Relaxed structures from a DFT study of these cases:
- bis(2,4-dimethylpentadienyl)ruthenium adsorbed on a full inhibitor layer of acetic acid (bound by AcOH + OH* → C2H3O2* + H2O; 0.7 per nm²) on methylated amorphous SiO2 (a model of SiOCH), with 2.8 Si-CH3 and 1.4 OH per nm²
- the reaction O-H* + Ru(dmpd)2 → O-Ru(dmpd)* + Hdmpd (Ru(dmpd)2 = bis(2,4-dimethylpentadienyl)ruthenium) at a full inhibitor layer of acetic acid (bound by AcOH + OH* → C2H3O2* + H2O; 0.7 per nm²) on methylated amorphous SiO2 (a model of SiOCH), with 2.8 Si-CH3 and 1.4 OH per nm²
- the reaction [C2H3O2]* + Ru(dmpd)2 → dmpd* + [C2H3O2]Ru(dmpd) (Ru(dmpd)2 = bis(2,4-dimethylpentadienyl)ruthenium) at a full inhibitor layer of acetic acid (bound by AcOH + OH* → C2H3O2* + H2O; 0.7 per nm²) on methylated amorphous SiO2 (a model of SiOCH), with 2.8 Si-CH3 and 1.4 OH per nm²

They can include metastable forms and reference structures, such as a clean host or a free molecule. Learned potentials proposed many of the starting structures, and made any amorphous part.

A slab (C20H44O57RuSi29), relaxed in r2SCAN+rVV10 with the first 34 atoms held:
151
Lattice="12.0481 0 0 -0.1842 12.0409 0 0 0 30" pbc="T T F"
H 6.495 8.504 6
H 1.397 2.37 6.221
H 5.891 4.253 6.189
H 11.44 11.547 6.236
O 0.269 11.591 6.618
O 0.771 2.226 6.933
O 8.161 3.645 7.092
H 10.633 4.226 7.212
Si 6.606 3.958 7.436
Si 6.571 8.685 7.449
Si 0.771 0.764 7.654
O 7.192 10.182 7.744
H 2.94 4.14 7.884
Si 9.444 3.98 8.027
O 5.941 2.668 8.148
O 7.549 7.546 8.092
O 5.076 8.57 8.086
O 2.237 0.405 8.21
O 6.488 5.182 8.481
O 9.145 0.083 8.704
O 11.695 0.874 8.784
O 9.067 5.368 8.81
O 3.884 10.753 8.875
O 9.703 2.679 8.951
Si 7.654 6.183 8.968
Si 7.948 10.878 9.001
Si 3.326 0.06 9.346
Si 10.2 1.178 9.301
Si 4.285 9.267 9.312
O 8.806 9.659 9.647
O 2.968 8.441 9.835
O 6.863 11.426 10.101
O 5.329 9.28 10.562
O 2.308 11.819 10.685
Si 3.016 4.297 9.33
O 3.015 5.892 9.463
O 4.475 1.163 9.66
Si 5.367 2.513 9.668
O 4.384 3.744 9.991
O 1.803 3.598 10.152
O 7.307 6.457 10.517
Si 2.85 7.022 10.575
O 6.54 2.626 10.805
O 10.324 1.092 10.905
Si 9.198 9.48 11.215
O 1.404 6.785 11.279
O 11.73 3.264 11.55
O 10.671 10.027 11.498
O 4.135 7.028 11.579
Si 1.305 3.311 11.669
O 9.019 7.965 11.716
Si 7.088 11.466 11.715
Si 10.472 2.336 11.928
O 9.041 3.153 11.884
Si 4.971 8.396 11.917
Si 7.576 2.409 12.035
Si 7.678 7.085 11.952
Si 1.999 0.289 12.133
O 7.937 0.845 12.061
O 8.167 10.346 12.099
O 1.966 1.925 12.216
O 0.303 11.83 12.295
O 6.41 7.955 12.515
O 1.693 4.572 12.644
Si 1.158 6.117 12.744
O 5.86 11.278 12.748
Si 11.441 10.612 12.792
O 3.991 9.235 12.882
O 8.014 5.96 13.035
O 2.751 11.592 13.221
O 0.274 9.361 13.299
O 10.77 1.817 13.423
O 11.7 6.117 13.353
O 7.056 2.757 13.533
H 9.206 3.889 13.727
O 1.93 7.17 13.727
O 10.4 11.241 13.896
Si 3.349 10.279 13.951
Si 1.139 8.476 14.343
Si 5.952 11.249 14.414
Si 10.281 0.694 14.47
O 9.17 4.267 14.616
Si 8.507 5.764 14.577
H 7.041 9.114 14.664
O 8.749 1.01 14.818
H 8.26 10.376 14.763
O 6.209 0.729 14.943
Si 7.353 1.872 14.908
Si 11.311 6.467 14.934
O 2.278 9.478 14.885
O 4.515 10.726 14.95
O 9.722 6.792 14.967
C 7.246 10.113 15.052
O 1.037 0.243 15.259
H 6.245 5.441 15.437
O 0.074 7.838 15.384
C 7.107 6.043 15.726
H 6.807 7.093 15.694
H 11.363 4.172 15.811
O 11.052 0.924 15.921
H 3.935 6.199 15.85
H 0.891 4.979 15.967
C 0.324 0.701 16.116
C 11.857 5.112 16.055
H 7.183 10.07 16.143
C 7.227 2.777 16.497
H 6.31 3.364 16.552
H 2.595 7.088 16.565
H 8.077 3.423 16.692
H 3.962 9.012 16.736
H 7.356 5.812 16.762
C 3.458 6.463 16.799
H 11.64 5.366 17.096
H 7.177 2.018 17.282
H 3.107 5.541 17.264
C 0.76 1.091 17.491
C 4.583 8.569 17.508
H 1.824 0.908 17.608
H 1.083 8.599 17.647
H 0.536 2.147 17.655
C 4.448 7.165 17.691
H 4.013 11.139 17.713
H 5.751 11.418 17.669
H 0.191 0.525 18.23
H 1.521 10.21 18.233
C 4.946 10.949 18.245
C 5.212 9.477 18.417
C 1.1 9.246 18.524
C 5.065 6.449 18.764
H 0.057 9.402 18.823
H 4.685 5.443 18.918
H 1.63 6.633 18.88
H 6.118 6.545 18.982
H 4.916 11.444 19.217
H 6.743 8.227 19.351
C 5.999 8.996 19.502
Ru 3.983 8.136 19.597
C 1.868 8.605 19.648
C 2.009 7.191 19.733
H 6.294 9.745 20.233
H 2.39 10.531 20.439
C 2.514 9.461 20.594
H 1.89 6.675 20.675
C 3.517 9.08 21.526
H 4.302 11.106 21.613
C 3.92 7.722 21.727
H 3.201 6.944 21.931
C 4.287 10.185 22.198
H 4.849 7.603 22.275
H 5.313 9.876 22.395
H 3.824 10.407 23.164

A slab (C20H44O57RuSi29), relaxed in r2SCAN+rVV10 with the first 34 atoms held:
151
Lattice="12.0481 0 0 -0.1842 12.0409 0 0 0 30" pbc="T T F"
H 6.495 8.504 6
H 1.397 2.37 6.221
H 5.891 4.253 6.189
H 11.44 11.547 6.236
O 0.269 11.591 6.618
O 0.771 2.226 6.933
O 8.161 3.645 7.092
H 10.633 4.226 7.212
Si 6.606 3.958 7.436
Si 6.571 8.685 7.449
Si 0.771 0.764 7.654
O 7.192 10.182 7.744
H 2.94 4.14 7.884
Si 9.444 3.98 8.027
O 5.941 2.668 8.148
O 7.549 7.546 8.092
O 5.076 8.57 8.086
O 2.237 0.405 8.21
O 6.488 5.182 8.481
O 9.145 0.083 8.704
O 11.695 0.874 8.784
O 9.067 5.368 8.81
O 3.884 10.753 8.875
O 9.703 2.679 8.951
Si 7.654 6.183 8.968
Si 7.948 10.878 9.001
Si 3.326 0.06 9.346
Si 10.2 1.178 9.301
Si 4.285 9.267 9.312
O 8.806 9.659 9.647
O 2.968 8.441 9.835
O 6.863 11.426 10.101
O 5.329 9.28 10.562
O 2.308 11.819 10.685
Si 3.02 4.297 9.329
O 3.027 5.892 9.459
O 4.476 1.162 9.66
Si 5.368 2.512 9.668
O 4.387 3.742 9.993
O 1.806 3.6 10.151
O 7.306 6.459 10.516
Si 2.853 7.02 10.571
O 6.543 2.625 10.803
O 10.326 1.091 10.905
Si 9.197 9.483 11.216
O 1.404 6.774 11.264
O 11.734 3.264 11.547
O 10.667 10.039 11.498
O 4.134 7.031 11.58
Si 1.309 3.31 11.668
O 9.021 7.967 11.715
Si 7.085 11.467 11.717
Si 10.474 2.337 11.925
O 9.044 3.153 11.879
Si 7.68 7.087 11.95
Si 4.972 8.397 11.92
Si 7.578 2.41 12.033
Si 2.005 0.287 12.137
O 7.937 0.845 12.062
O 8.162 10.345 12.1
O 1.968 1.924 12.216
O 0.31 11.825 12.306
O 6.412 7.954 12.516
O 1.698 4.571 12.643
Si 1.161 6.116 12.732
Si 11.436 10.615 12.796
O 5.858 11.28 12.751
O 3.999 9.235 12.891
O 8.019 5.958 13.028
O 2.763 11.593 13.222
O 11.704 6.113 13.347
O 0.249 9.352 13.307
O 10.77 1.821 13.421
O 7.06 2.763 13.53
H 9.215 3.885 13.714
O 1.929 7.179 13.705
O 10.396 11.249 13.9
Si 3.354 10.279 13.96
Si 1.136 8.475 14.338
Si 5.949 11.256 14.418
Si 10.28 0.703 14.471
O 9.186 4.265 14.603
Si 8.521 5.762 14.566
H 7.03 9.122 14.715
H 8.26 10.378 14.748
O 8.747 1.014 14.819
O 6.203 0.74 14.937
Si 7.352 1.877 14.904
Si 11.318 6.461 14.927
O 2.268 9.484 14.876
O 9.732 6.795 14.954
O 4.519 10.723 14.963
C 7.25 10.133 15.063
O 1.037 0.26 15.259
H 4.137 6.681 15.404
O 0.092 7.82 15.392
H 6.271 5.431 15.454
H 11.379 4.147 15.746
C 7.135 6.038 15.726
H 6.829 7.086 15.69
O 11.054 0.949 15.917
H 0.878 4.984 16.009
C 11.838 5.09 16.042
C 0.332 0.75 16.104
H 7.204 10.132 16.155
H 2.816 7.343 16.346
H 3.132 5.6 16.382
C 3.599 6.586 16.352
C 7.232 2.785 16.493
H 6.33 3.394 16.541
H 8.095 3.414 16.692
H 7.399 5.818 16.761
H 11.556 5.307 17.075
H 7.16 2.027 17.277
H 4.404 8.933 17.336
C 0.786 1.223 17.447
H 0.659 2.307 17.5
C 4.517 6.815 17.519
H 1.572 9.113 17.496
H 1.829 0.962 17.598
C 4.894 8.136 17.889
H 4.566 4.715 17.961
H 0.161 0.791 18.229
H 5.915 8.364 18.163
H 2.711 10.247 18.239
C 4.931 5.686 18.29
C 1.865 9.587 18.432
H 1.526 4.774 18.525
H 1.045 7.116 18.493
H 1.031 10.214 18.766
C 1.643 7.29 19.385
Ru 3.849 7.154 19.549
C 2.188 8.595 19.518
C 1.608 4.785 19.613
C 5.517 5.726 19.583
H 6.53 7.67 19.742
H 2.321 4.018 19.919
H 4.817 3.718 20.032
H 0.634 4.509 20.031
C 2.033 6.134 20.131
H 6.56 3.964 20.177
C 5.899 6.944 20.231
C 5.584 4.429 20.345
H 3.651 9.886 20.361
C 3.135 8.946 20.533
C 2.857 6.252 21.285
H 6.101 6.847 21.293
H 5.489 4.602 21.416
H 2.944 8.75 21.577
H 3.235 5.316 21.688
H 2.653 6.996 22.041

A slab (C6H22O57Si29), relaxed in r2SCAN+rVV10 with the first 34 atoms held:
114
Lattice="12.0481 0 0 -0.1842 12.0409 0 0 0 25" pbc="T T F"
H 6.495 8.504 6
H 1.397 2.37 6.221
H 5.891 4.253 6.189
H 11.44 11.547 6.235
O 0.269 11.591 6.618
O 0.771 2.226 6.933
O 8.161 3.645 7.092
H 10.633 4.226 7.212
Si 6.606 3.958 7.436
Si 6.571 8.685 7.449
Si 0.771 0.764 7.654
O 7.192 10.182 7.744
H 2.94 4.14 7.884
Si 9.444 3.98 8.027
O 5.941 2.668 8.148
O 7.549 7.546 8.092
O 5.076 8.57 8.086
O 2.237 0.405 8.21
O 6.488 5.182 8.481
O 9.145 0.083 8.704
O 11.695 0.874 8.784
O 9.067 5.368 8.81
O 3.884 10.753 8.875
O 9.703 2.679 8.951
Si 7.654 6.183 8.968
Si 7.948 10.878 9.001
Si 3.326 0.06 9.347
Si 10.2 1.178 9.301
Si 4.285 9.267 9.312
O 8.806 9.659 9.647
O 2.968 8.441 9.835
O 6.863 11.426 10.101
O 5.329 9.28 10.562
O 2.308 11.819 10.685
Si 3.014 4.296 9.331
O 3.005 5.891 9.467
O 4.475 1.164 9.66
Si 5.365 2.515 9.667
O 4.384 3.747 9.99
O 1.804 3.592 10.153
O 7.305 6.458 10.517
Si 2.849 7.023 10.579
O 6.54 2.63 10.802
O 10.323 1.09 10.905
Si 9.199 9.48 11.215
O 1.408 6.792 11.292
O 10.674 10.021 11.498
O 11.732 3.262 11.55
O 4.138 7.028 11.577
Si 1.306 3.308 11.671
O 9.016 7.965 11.718
Si 7.088 11.467 11.714
Si 10.472 2.336 11.926
O 9.042 3.155 11.88
Si 4.969 8.398 11.919
Si 7.576 2.412 12.031
Si 7.673 7.088 11.951
Si 2.003 0.285 12.138
O 7.933 0.847 12.059
O 8.171 10.351 12.098
O 1.966 1.921 12.219
O 0.307 11.821 12.292
O 6.41 7.96 12.516
O 1.692 4.571 12.645
O 5.859 11.274 12.744
Si 1.16 6.117 12.752
Si 11.446 10.604 12.79
O 3.988 9.231 12.887
O 8.005 5.96 13.034
O 2.756 11.586 13.224
O 0.274 9.352 13.303
O 10.765 1.817 13.422
O 11.698 6.117 13.356
O 7.059 2.762 13.529
H 9.204 3.887 13.727
O 1.929 7.162 13.746
O 10.407 11.238 13.896
Si 3.349 10.272 13.963
Si 1.138 8.471 14.357
Si 5.948 11.253 14.409
Si 10.279 0.691 14.465
O 9.166 4.267 14.616
Si 8.502 5.763 14.573
H 7.031 9.122 14.715
H 8.263 10.375 14.711
O 8.745 0.999 14.808
O 6.199 0.736 14.93
Si 7.353 1.868 14.897
Si 11.305 6.47 14.934
O 2.272 9.481 14.892
O 9.713 6.793 14.965
C 7.259 10.136 15.049
O 4.523 10.714 14.956
O 1.043 0.38 15.193
H 6.228 5.463 15.428
O 0.064 7.837 15.391
C 7.102 6.043 15.728
H 6.826 7.099 15.706
H 11.399 4.156 15.754
O 11.04 0.917 15.923
H 0.878 5.021 16.037
C 0.324 0.748 16.088
C 11.837 5.107 16.055
H 7.237 10.149 16.142
C 7.241 2.767 16.491
H 6.331 3.363 16.55
H 8.1 3.403 16.682
H 7.355 5.788 16.757
H 11.539 5.321 17.084
H 7.185 2.005 17.272
C 0.768 1.08 17.475
H 1.829 0.878 17.582
H 0.562 2.134 17.671
H 0.191 0.501 18.196

A slab (C20H44O57RuSi29), relaxed in r2SCAN+rVV10 with the first 34 atoms held:
151
Lattice="12.0481 0 0 -0.1842 12.0409 0 0 0 30" pbc="T T F"
H 6.495 8.504 6
H 1.397 2.37 6.221
H 5.891 4.253 6.189
H 11.44 11.547 6.236
O 0.269 11.591 6.618
O 0.771 2.226 6.933
O 8.161 3.645 7.092
H 10.633 4.226 7.212
Si 6.606 3.958 7.436
Si 6.571 8.685 7.449
Si 0.771 0.764 7.654
O 7.192 10.182 7.744
H 2.94 4.14 7.884
Si 9.444 3.98 8.027
O 5.941 2.668 8.148
O 7.549 7.546 8.092
O 5.076 8.57 8.086
O 2.237 0.405 8.21
O 6.488 5.182 8.481
O 9.145 0.083 8.704
O 11.695 0.874 8.784
O 9.067 5.368 8.81
O 3.884 10.753 8.875
O 9.703 2.679 8.951
Si 7.654 6.183 8.968
Si 7.948 10.878 9.001
Si 3.326 0.06 9.346
Si 10.2 1.178 9.301
Si 4.285 9.267 9.312
O 8.806 9.659 9.647
O 2.968 8.441 9.835
O 6.863 11.426 10.101
O 5.329 9.28 10.562
O 2.308 11.819 10.685
Si 3.042 4.321 9.321
O 3.126 5.916 9.403
Si 5.354 2.503 9.648
O 4.466 1.157 9.651
O 4.383 3.73 9.998
O 1.811 3.701 10.171
Si 2.879 7.009 10.535
O 7.382 6.368 10.57
O 6.543 2.577 10.739
O 10.317 1.096 10.908
O 1.396 6.755 11.131
Si 9.163 9.46 11.226
O 11.707 3.28 11.458
O 10.621 10.071 11.506
O 4.126 7.024 11.583
O 9.013 3.203 11.688
Si 1.263 3.374 11.658
O 9.009 7.947 11.738
Si 7.087 11.489 11.705
Si 7.597 2.444 11.945
Si 10.423 2.407 11.863
Si 4.984 8.382 11.908
Si 7.712 6.998 12.039
Si 1.978 0.336 12.113
O 7.934 0.865 12.102
O 8.126 10.337 12.099
O 1.956 1.981 12.19
O 0.262 11.936 12.314
O 6.42 7.925 12.484
Si 1.031 6.224 12.616
O 1.513 4.65 12.665
O 5.808 11.303 12.674
Si 11.34 10.742 12.781
O 3.996 9.248 12.858
O 11.533 6.441 13.063
O 2.688 11.619 13.244
O 8.01 6.004 13.292
O 10.657 1.988 13.402
O 7.06 2.891 13.396
O 0.191 9.545 13.378
O 1.841 7.274 13.574
O 10.264 11.431 13.818
Si 3.345 10.285 13.92
Si 1.085 8.544 14.283
Si 5.924 11.324 14.329
Si 10.166 0.874 14.449
H 7.414 9.394 14.532
H 5.791 6.39 14.628
Si 11.038 6.718 14.633
O 9.558 7.386 14.716
O 6.134 0.823 14.784
Si 7.199 2.033 14.786
H 8.286 10.863 14.834
O 8.688 1.316 14.937
H 10.837 4.294 14.866
Si 8.174 6.462 14.94
O 2.264 9.495 14.855
O 4.524 10.741 14.911
C 7.333 10.374 14.992
H 6.115 8.043 15.082
C 6.408 7.017 15.278
O 0.031 7.841 15.283
H 0.351 4.878 15.445
C 11.323 5.085 15.442
O 11.225 1.007 15.731
H 5.582 3.427 15.718
C 6.577 3.149 16.079
H 7.196 10.261 16.069
H 7.177 4.052 16.174
O 8.561 5.55 16.213
H 6.162 6.766 16.309
H 10.929 5.056 16.45
C 11.23 0.092 16.723
H 9.266 3.543 16.816
H 8.855 8.773 16.944
O 10.14 11.354 16.895
H 1.06 11.744 16.946
H 6.452 2.648 17.038
H 10.523 8.22 17.088
H 7.103 8.36 17.151
C 0.438 0.148 17.536
H 11.668 6.901 17.545
C 8.099 8.321 17.57
H 0.722 1.179 17.74
C 9.226 3.181 17.845
C 10.771 7.452 17.802
H 9.795 2.248 17.895
H 7.062 4.613 17.874
H 11.842 4.086 18.031
H 8.194 2.957 18.09
Ru 8.874 6.422 18.31
H 0.129 11.621 18.454
C 6.985 5.319 18.677
C 9.827 4.158 18.804
H 6.029 5.827 18.759
C 11.311 3.985 18.979
C 8.136 8.394 18.977
C 10.547 7.609 19.183
H 11.507 2.967 19.336
H 6.014 8.249 19.296
H 6.722 9.817 19.634
H 11.736 4.68 19.698
H 0.333 6.623 19.733
C 9.309 8.07 19.706
C 6.885 8.74 19.731
C 9.135 4.8 19.826
C 7.772 5.257 19.837
C 11.613 7.248 20.182
H 0.051 8.179 20.491
H 9.71 5.098 20.701
H 9.21 8.044 20.79
H 6.946 8.501 20.792
H 6.359 6.376 21.021
H 11.225 6.768 21.082
C 7.23 5.739 21.154
H 6.909 4.864 21.728
H 7.975 6.264 21.754

A slab (C13H32O57RuSi29), relaxed in r2SCAN+rVV10 with the first 34 atoms held:
132
Lattice="12.0481 0 0 -0.1842 12.0409 0 0 0 30" pbc="T T F"
H 6.495 8.504 6
H 1.397 2.37 6.221
H 5.891 4.253 6.189
H 11.44 11.547 6.235
O 0.269 11.591 6.618
O 0.771 2.226 6.933
O 8.161 3.645 7.092
H 10.633 4.226 7.212
Si 6.606 3.958 7.436
Si 6.571 8.685 7.449
Si 0.771 0.764 7.654
O 7.192 10.182 7.744
H 2.94 4.14 7.884
Si 9.444 3.98 8.027
O 5.941 2.668 8.148
O 7.549 7.546 8.092
O 5.076 8.57 8.086
O 2.237 0.405 8.21
O 6.488 5.182 8.481
O 9.145 0.083 8.704
O 11.695 0.874 8.784
O 9.067 5.368 8.81
O 3.884 10.753 8.875
O 9.703 2.679 8.951
Si 7.654 6.183 8.968
Si 7.948 10.878 9.001
Si 3.326 0.06 9.346
Si 10.2 1.178 9.301
Si 4.285 9.267 9.312
O 8.806 9.659 9.647
O 2.968 8.441 9.835
O 6.863 11.426 10.101
O 5.329 9.28 10.562
O 2.308 11.819 10.685
Si 3.018 4.304 9.324
O 3.047 5.9 9.435
O 4.469 1.162 9.658
Si 5.358 2.514 9.663
O 4.376 3.742 9.99
O 1.798 3.628 10.152
O 7.327 6.431 10.53
Si 2.863 7.016 10.556
O 6.514 2.619 10.805
O 10.308 1.093 10.908
O 1.403 6.785 11.217
Si 9.195 9.468 11.215
O 11.705 3.275 11.498
O 10.675 10.021 11.486
O 4.138 7.021 11.571
Si 1.271 3.333 11.656
O 9.004 7.961 11.736
Si 7.095 11.472 11.712
O 9.004 3.178 11.766
Si 10.423 2.385 11.891
Si 4.973 8.39 11.911
Si 7.569 2.45 12.023
Si 7.683 7.043 11.979
Si 1.989 0.302 12.126
O 7.883 0.865 12.12
O 8.195 10.373 12.093
O 1.944 1.942 12.203
O 0.292 11.855 12.336
O 6.412 7.946 12.506
O 1.613 4.601 12.642
Si 1.101 6.161 12.684
O 5.859 11.192 12.714
Si 11.39 10.645 12.79
O 3.964 9.229 12.858
O 7.999 5.928 13.094
O 11.617 6.256 13.206
O 2.714 11.607 13.256
O 10.708 1.893 13.397
O 0.212 9.418 13.365
O 7.075 2.848 13.52
O 1.885 7.2 13.675
Si 3.342 10.265 13.94
O 10.325 11.313 13.851
Si 1.103 8.482 14.344
Si 10.249 0.77 14.445
H 7.682 9.454 14.447
Si 5.961 11.226 14.373
Si 8.298 6.033 14.717
O 6.196 0.74 14.786
Si 11.215 6.518 14.802
O 8.76 1.165 14.916
Si 7.299 1.916 14.853
O 9.659 6.953 14.865
O 2.257 9.484 14.878
O 4.529 10.697 14.927
H 6.446 7.699 14.987
C 7.311 10.224 15.12
H 11.151 4.145 15.439
O 8.58 4.627 15.436
H 0.748 4.807 15.446
H 6 6.063 15.439
O 0.053 7.804 15.372
H 8.16 10.829 15.431
C 6.803 6.806 15.492
O 11.318 0.952 15.709
C 11.754 5.011 15.711
H 6.913 9.738 16.013
H 6.493 3.691 16.42
C 6.916 2.689 16.492
H 6.964 7.045 16.543
C 11.224 0.217 16.838
H 11.704 5.145 16.788
H 6.204 2.059 17.028
H 7.845 2.622 17.108
O 10.055 11.617 17.114
H 1.03 11.793 17.14
Ru 8.549 4.425 17.432
H 9.426 7.05 17.544
C 0.423 0.296 17.661
H 0.753 1.331 17.751
H 10.459 2.578 17.87
C 9.541 6.134 18.12
C 10.154 3.506 18.352
H 10.566 5.966 18.429
H 7.371 7.638 18.524
H 10.991 4.157 18.577
H 0.072 11.891 18.637
H 8.744 1.282 18.901
C 8.445 5.832 18.997
C 9.037 3.384 19.248
H 6.348 6.354 19.206
C 7.336 6.819 19.241
C 8.296 4.539 19.59
C 8.52 2.035 19.66
H 7.445 2.043 19.844
H 7.37 4.37 20.134
H 7.463 7.257 20.236
H 9.019 1.717 20.579

A slab (C6H22O57Si29), relaxed in r2SCAN+rVV10 with the first 34 atoms held:
114
Lattice="12.0481 0 0 -0.1842 12.0409 0 0 0 25" pbc="T T F"
H 6.495 8.504 6
H 1.397 2.37 6.221
H 5.891 4.253 6.189
H 11.44 11.547 6.235
O 0.269 11.591 6.618
O 0.771 2.226 6.933
O 8.161 3.645 7.092
H 10.633 4.226 7.212
Si 6.606 3.958 7.436
Si 6.571 8.685 7.449
Si 0.771 0.764 7.654
O 7.192 10.182 7.744
H 2.94 4.14 7.884
Si 9.444 3.98 8.027
O 5.941 2.668 8.148
O 7.549 7.546 8.092
O 5.076 8.57 8.086
O 2.237 0.405 8.21
O 6.488 5.182 8.481
O 9.145 0.083 8.704
O 11.695 0.874 8.784
O 9.067 5.368 8.81
O 3.884 10.753 8.875
O 9.703 2.679 8.951
Si 7.654 6.183 8.968
Si 7.948 10.878 9.001
Si 3.326 0.06 9.347
Si 10.2 1.178 9.301
Si 4.285 9.267 9.312
O 8.806 9.659 9.647
O 2.968 8.441 9.835
O 6.863 11.426 10.101
O 5.329 9.28 10.562
O 2.308 11.819 10.685
Si 3.013 4.297 9.331
O 3.007 5.891 9.467
O 4.475 1.164 9.66
Si 5.365 2.515 9.667
O 4.383 3.746 9.99
O 1.803 3.594 10.154
O 7.305 6.458 10.517
Si 2.85 7.023 10.579
O 6.54 2.63 10.803
O 10.322 1.09 10.905
Si 9.2 9.48 11.214
O 1.409 6.792 11.292
O 10.675 10.02 11.496
O 11.731 3.26 11.551
O 4.139 7.028 11.576
Si 1.306 3.308 11.672
O 9.017 7.965 11.718
Si 7.088 11.466 11.714
Si 10.471 2.335 11.927
O 9.042 3.154 11.879
Si 4.969 8.398 11.919
Si 7.575 2.413 12.031
Si 7.674 7.089 11.951
Si 2.003 0.285 12.137
O 7.93 0.847 12.062
O 8.173 10.352 12.097
O 1.966 1.922 12.219
O 0.308 11.82 12.293
O 6.411 7.961 12.517
O 1.69 4.571 12.646
O 5.858 11.268 12.742
Si 1.159 6.117 12.753
Si 11.446 10.604 12.79
O 3.986 9.23 12.886
O 8.005 5.961 13.035
O 2.757 11.587 13.224
O 0.272 9.352 13.304
O 10.763 1.816 13.423
O 11.696 6.12 13.354
O 7.059 2.764 13.53
H 9.204 3.885 13.729
O 1.928 7.163 13.746
O 10.404 11.237 13.894
Si 3.349 10.272 13.962
Si 1.137 8.472 14.357
Si 5.948 11.252 14.408
Si 10.276 0.689 14.465
O 9.166 4.266 14.616
Si 8.502 5.762 14.574
H 8.258 10.356 14.66
O 8.742 0.998 14.81
H 7.014 9.12 14.773
O 6.195 0.737 14.923
Si 7.35 1.867 14.896
Si 11.304 6.47 14.934
O 2.271 9.482 14.892
O 9.713 6.791 14.966
O 4.524 10.711 14.956
C 7.266 10.145 15.05
O 1.042 0.381 15.19
H 6.226 5.461 15.421
O 0.063 7.838 15.392
H 11.412 4.153 15.738
C 7.1 6.037 15.728
H 6.826 7.094 15.713
O 11.039 0.914 15.924
H 0.882 5.028 16.039
C 11.84 5.105 16.049
C 0.324 0.751 16.085
H 7.291 10.209 16.141
C 7.234 2.759 16.494
H 6.298 3.312 16.575
H 8.068 3.431 16.672
H 7.35 5.774 16.756
H 11.532 5.307 17.078
H 7.231 1.993 17.273
C 0.771 1.086 17.47
H 1.844 0.942 17.556
H 0.508 2.122 17.689
H 0.242 0.46 18.189

A slab (C20H44O57RuSi29), relaxed in r2SCAN+rVV10 with the first 34 atoms held:
151
Lattice="12.0481 0 0 -0.1842 12.0409 0 0 0 30" pbc="T T F"
H 6.495 8.504 6
H 1.397 2.37 6.221
H 5.891 4.253 6.189
H 11.44 11.547 6.236
O 0.269 11.591 6.618
O 0.771 2.226 6.933
O 8.161 3.645 7.092
H 10.633 4.226 7.212
Si 6.606 3.958 7.436
Si 6.571 8.685 7.449
Si 0.771 0.764 7.654
O 7.192 10.182 7.744
H 2.94 4.14 7.884
Si 9.444 3.98 8.027
O 5.941 2.668 8.148
O 7.549 7.546 8.092
O 5.076 8.57 8.086
O 2.237 0.405 8.21
O 6.488 5.182 8.481
O 9.145 0.083 8.704
O 11.695 0.874 8.784
O 9.067 5.368 8.81
O 3.884 10.753 8.875
O 9.703 2.679 8.951
Si 7.654 6.183 8.968
Si 7.948 10.878 9.001
Si 3.326 0.06 9.346
Si 10.2 1.178 9.301
Si 4.285 9.267 9.312
O 8.806 9.659 9.647
O 2.968 8.441 9.835
O 6.863 11.426 10.101
O 5.329 9.28 10.562
O 2.308 11.819 10.685
Si 2.993 4.301 9.335
O 3.014 5.896 9.479
O 4.474 1.159 9.656
Si 5.358 2.515 9.67
O 4.356 3.732 9.99
O 1.761 3.638 10.164
O 7.306 6.46 10.518
Si 2.845 7.029 10.587
O 6.502 2.625 10.831
O 10.31 1.071 10.901
Si 9.2 9.486 11.213
O 1.402 6.798 11.298
O 10.683 10.018 11.468
O 11.712 3.207 11.615
O 4.12 7.048 11.603
Si 1.274 3.323 11.68
O 9.016 7.972 11.725
Si 7.099 11.486 11.71
O 9.019 3.18 11.758
Si 4.973 8.409 11.923
Si 10.406 2.304 11.954
Si 7.588 2.437 12.03
Si 7.681 7.083 11.952
Si 1.992 0.32 12.114
O 7.92 0.862 12.089
O 8.171 10.358 12.093
O 2.008 1.956 12.205
O 0.289 11.893 12.242
O 6.409 7.95 12.521
O 1.655 4.587 12.67
Si 11.432 10.667 12.742
O 5.854 11.283 12.726
Si 1.143 6.143 12.764
O 4.005 9.27 12.893
O 8.024 5.952 13.034
O 0.336 9.448 13.248
O 2.701 11.632 13.259
O 11.683 6.161 13.374
O 10.485 1.827 13.459
O 7.144 2.796 13.551
O 1.911 7.205 13.749
O 10.411 11.292 13.829
H 9.378 3.832 14.01
Si 3.361 10.316 13.953
Si 1.138 8.544 14.321
Si 5.979 11.278 14.383
H 2.397 2.351 14.593
Si 8.49 5.812 14.587
H 7.047 9.114 14.605
H 8.262 10.376 14.644
Si 10.45 0.676 14.703
O 9.135 4.327 14.802
O 6.339 0.738 14.92
O 0.184 1.142 14.852
Si 7.446 1.933 14.943
Si 11.284 6.571 14.936
O 9.69 6.872 14.946
O 2.288 9.527 14.896
O 4.524 10.809 14.943
C 7.263 10.112 14.988
O 8.889 1.193 15.105
H 6.183 5.614 15.39
O 0.03 7.96 15.35
C 2.25 1.982 15.606
H 6.835 7.232 15.645
H 2.84 1.067 15.702
C 7.069 6.168 15.7
C 0.802 1.682 15.828
H 11.378 4.307 15.924
H 0.874 5.169 16.077
C 11.835 5.274 16.122
H 7.248 10.076 16.08
H 6.087 3.495 16.237
H 9.508 11.062 16.178
H 2.595 2.705 16.339
H 11.261 11.002 16.296
C 6.982 2.906 16.443
C 10.4 11.659 16.406
H 7.286 5.928 16.742
H 7.764 3.574 16.792
O 0.209 1.969 16.895
H 0.985 11.629 16.86
H 11.578 5.567 17.144
H 6.731 2.203 17.239
H 8.266 0.278 17.613
H 9.17 1.766 17.648
C 10.392 0.051 17.779
C 1.287 11.57 17.896
H 2.29 11.178 18.033
C 9.118 0.766 18.087
H 3.525 2.121 18.294
Ru 0.843 1.409 18.834
C 2.717 2.436 18.949
C 0.347 11.316 18.922
C 11.041 11.826 18.86
H 2.578 3.509 18.976
H 8.946 0.859 19.159
H 11.153 3.664 19.288
H 0.875 4.073 19.341
H 3.999 0.132 19.561
C 0.107 3.347 19.562
H 10.558 11.909 19.83
H 0.345 9.437 19.903
C 2.558 1.627 20.114
C 0.698 10.454 20.101
H 1.775 10.399 20.251
C 3.606 0.607 20.46
C 0.199 2.446 20.647
H 4.443 1.116 20.947
C 1.387 1.701 20.923
H 10.121 2.248 20.864
H 0.221 10.792 21.023
H 3.055 11.88 21.14
C 11.024 2.12 21.461
H 1.314 0.965 21.72
H 11.043 1.107 21.864
H 10.96 2.816 22.303
